Relaxed structures: F-43m ZnTe(110) on P-3m1 SrMg2Bi2(0001)

4 cells of ZnTe(110) on 5 of SrMg2Bi2(0001), with [1-10] along [1-100]; the film is strained by −1.5% and −3.5% in the plane and +1.8% along its normal. The learned potential PET-MAD placed the film on the substrate, for up to three pairs of terminations. DFT then relaxed up to 6 Å on each side of the interface, with the rest of the substrate held and the rest of the film rigid, and the same atoms of each slab alone.

The interface (30 Bi, 30 Mg, 15 Sr, 36 Te and 36 Zn atoms), relaxed in r2SCAN+rVV10:
147
Lattice="0 8.3066 0 -11.9895 -4.1533 0 0 0 56" pbc="T T F"
Mg -9.594 -2.765 7.195
Mg -7.196 1.388 7.195
Mg -2.4 1.388 7.195
Mg -4.798 5.541 7.195
Mg -0.003 5.541 7.195
Bi -7.194 -1.383 7.766
Bi -9.592 2.771 7.766
Bi -4.796 2.771 7.766
Bi 0 2.771 7.766
Bi -2.398 6.924 7.766
Sr -11.986 -4.151 9.895
Sr -9.588 0.002 9.895
Sr -4.792 0.002 9.895
Sr -7.19 4.156 9.895
Sr -2.394 4.156 9.895
Bi -9.592 -2.769 11.925
Bi -7.194 1.384 11.925
Bi -2.398 1.384 11.925
Bi -4.796 5.538 11.925
Bi 0 5.538 11.925
Mg -7.194 -1.384 12.886
Mg -9.592 2.769 12.886
Mg -4.796 2.769 12.886
Mg 0 2.769 12.886
Mg -2.398 6.922 12.886
Mg -9.592 -2.769 14.876
Mg -7.194 1.384 14.876
Mg -2.398 1.384 14.876
Mg -4.796 5.538 14.876
Mg 0 5.538 14.876
Bi -7.194 -1.384 15.836
Bi -9.592 2.769 15.836
Bi -4.796 2.769 15.836
Bi 0 2.769 15.836
Bi -2.398 6.922 15.836
Sr -9.592 0 17.85
Sr -4.796 0 17.85
Sr 0 0 17.85
Sr -7.194 4.153 17.85
Sr -2.398 4.153 17.85
Bi -9.592 -2.769 19.864
Bi -7.194 1.384 19.864
Bi -2.398 1.384 19.864
Bi -4.796 5.538 19.864
Bi 0 5.538 19.864
Mg -7.194 -1.384 20.825
Mg -9.592 2.769 20.825
Mg -4.796 2.769 20.825
Mg 0 2.769 20.825
Mg -2.398 6.922 20.825
Mg -9.592 -2.769 22.815
Mg -7.194 1.384 22.815
Mg -2.398 1.384 22.815
Mg -4.796 5.538 22.815
Mg 0 5.538 22.815
Bi -7.194 -1.384 23.776
Bi -9.592 2.769 23.776
Bi -4.796 2.769 23.776
Bi 0 2.769 23.776
Bi -2.398 6.922 23.776
Sr -7.163 4.106 25.723
Sr -9.602 0.031 25.777
Sr -4.798 0.017 25.799
Sr -2.381 4.174 25.829
Sr -0.022 8.28 25.757
Bi -9.559 -2.794 27.426
Bi -4.911 5.529 27.646
Bi -2.123 1.456 27.926
Bi -7.092 1.417 28.105
Bi -0.139 5.5 28.284
Mg -7.282 -1.464 28.526
Mg -2.665 6.99 28.529
Mg -9.683 2.927 28.603
Mg -4.597 2.895 28.762
Mg -11.557 -1.435 28.873
Zn -7.572 1.222 30.842
Zn -1.923 1.308 30.834
Zn -1.422 5.453 30.854
Te -9.319 -0.82 31.005
Te -3.198 -0.884 31.218
Te -3.251 3.492 31.166
Te -9.194 3.246 31.287
Zn -7.995 5.427 31.682
Te -0.246 1.271 33.103
Te -6.189 1.205 33.16
Te -0.2 5.343 33.224
Zn -10.609 -0.866 33.33
Zn -4.622 3.273 33.341
Zn -4.6 -0.822 33.403
Zn -10.755 3.322 33.386
Te -6.14 5.397 33.415
Zn -7.592 1.239 35.409
Zn -1.564 1.247 35.391
Zn -1.623 5.359 35.437
Te -9.175 -0.829 35.494
Te -3.129 -0.833 35.528
Te -9.199 3.295 35.489
Te -3.178 3.285 35.505
Zn -7.673 5.38 35.53
Zn -10.629 -0.851 37.661
Zn -4.635 -0.851 37.661
Te -6.189 1.227 37.661
Te -0.194 1.227 37.661
Zn -10.629 3.303 37.661
Zn -4.635 3.303 37.661
Te -6.189 5.38 37.661
Te -0.194 5.38 37.661
Te -9.186 -0.85 39.85
Te -3.191 -0.85 39.85
Zn -7.632 1.226 39.85
Zn -1.637 1.226 39.85
Te -9.186 3.303 39.85
Te -3.191 3.303 39.85
Zn -7.632 5.379 39.85
Zn -1.637 5.379 39.85
Zn -10.629 -0.851 42.039
Zn -4.635 -0.851 42.039
Te -6.189 1.227 42.039
Te -0.194 1.227 42.039
Zn -10.629 3.303 42.039
Zn -4.635 3.303 42.039
Te -6.189 5.38 42.039
Te -0.194 5.38 42.039
Zn -7.651 1.23 44.19
Zn -1.656 1.23 44.19
Zn -7.651 5.383 44.19
Zn -1.656 5.383 44.19
Te -9.214 -0.845 44.255
Te -3.219 -0.846 44.255
Te -9.214 3.308 44.255
Te -3.219 3.308 44.255
Te -6.187 1.236 46.366
Te -0.192 1.236 46.366
Te -6.187 5.389 46.366
Te -0.192 5.389 46.366
Zn -10.606 -0.841 46.514
Zn -4.611 -0.841 46.514
Zn -10.606 3.313 46.514
Zn -4.611 3.313 46.514
Zn -8.119 1.236 48.053
Zn -2.124 1.236 48.053
Zn -8.119 5.39 48.053
Zn -2.124 5.39 48.053
Te -9.375 -0.84 48.827
Te -3.38 -0.84 48.827
Te -9.375 3.314 48.827
Te -3.38 3.314 48.827

The strained slab of F-43m ZnTe(110) alone (36 Te and 36 Zn atoms), relaxed in r2SCAN+rVV10:
72
Lattice="0 8.3066 0 -11.9895 -4.1533 0 0 0 32" pbc="T T F"
Te -9.37 -0.847 7.025
Te -3.374 -0.848 7.024
Te -9.368 3.306 7.025
Te -3.373 3.306 7.025
Zn -8.114 1.228 7.796
Zn -2.119 1.229 7.796
Zn -8.113 5.383 7.796
Zn -2.118 5.382 7.796
Zn -10.602 -0.848 9.336
Zn -4.607 -0.848 9.336
Zn -10.602 3.305 9.336
Zn -4.607 3.305 9.336
Te -6.183 1.229 9.485
Te -0.188 1.229 9.485
Te -6.183 5.382 9.484
Te -0.188 5.382 9.484
Te -9.211 -0.853 11.599
Te -3.217 -0.853 11.598
Te -9.211 3.3 11.598
Te -3.216 3.3 11.599
Zn -7.649 1.223 11.658
Zn -1.654 1.222 11.658
Zn -7.649 5.376 11.657
Zn -1.654 5.376 11.657
Zn -10.629 -0.858 13.81
Zn -4.634 -0.858 13.81
Te -6.188 1.219 13.809
Te -0.194 1.219 13.809
Zn -10.629 3.295 13.81
Zn -4.634 3.295 13.81
Te -6.188 5.373 13.809
Te -0.194 5.373 13.809
Te -9.186 -0.857 15.999
Te -3.191 -0.857 15.999
Zn -7.632 1.218 15.999
Zn -1.637 1.218 15.999
Te -9.186 3.296 15.999
Te -3.191 3.296 15.999
Zn -7.632 5.372 15.999
Zn -1.637 5.372 15.999
Zn -10.629 -0.858 18.188
Zn -4.634 -0.858 18.188
Te -6.188 1.219 18.188
Te -0.194 1.219 18.188
Zn -10.629 3.295 18.188
Zn -4.634 3.295 18.188
Te -6.188 5.373 18.188
Te -0.194 5.373 18.188
Zn -7.651 1.223 20.339
Zn -1.656 1.223 20.339
Zn -7.651 5.376 20.339
Zn -1.656 5.376 20.339
Te -9.214 -0.853 20.403
Te -3.219 -0.853 20.403
Te -9.214 3.3 20.403
Te -3.219 3.3 20.403
Te -6.186 1.229 22.514
Te -0.192 1.229 22.514
Te -6.186 5.382 22.514
Te -0.192 5.382 22.514
Zn -10.605 -0.848 22.663
Zn -4.611 -0.848 22.663
Zn -10.605 3.305 22.663
Zn -4.611 3.305 22.663
Zn -8.119 1.229 24.202
Zn -2.124 1.229 24.202
Zn -8.119 5.382 24.202
Zn -2.124 5.382 24.202
Te -9.375 -0.847 24.976
Te -3.38 -0.847 24.976
Te -9.375 3.306 24.976
Te -3.38 3.306 24.976
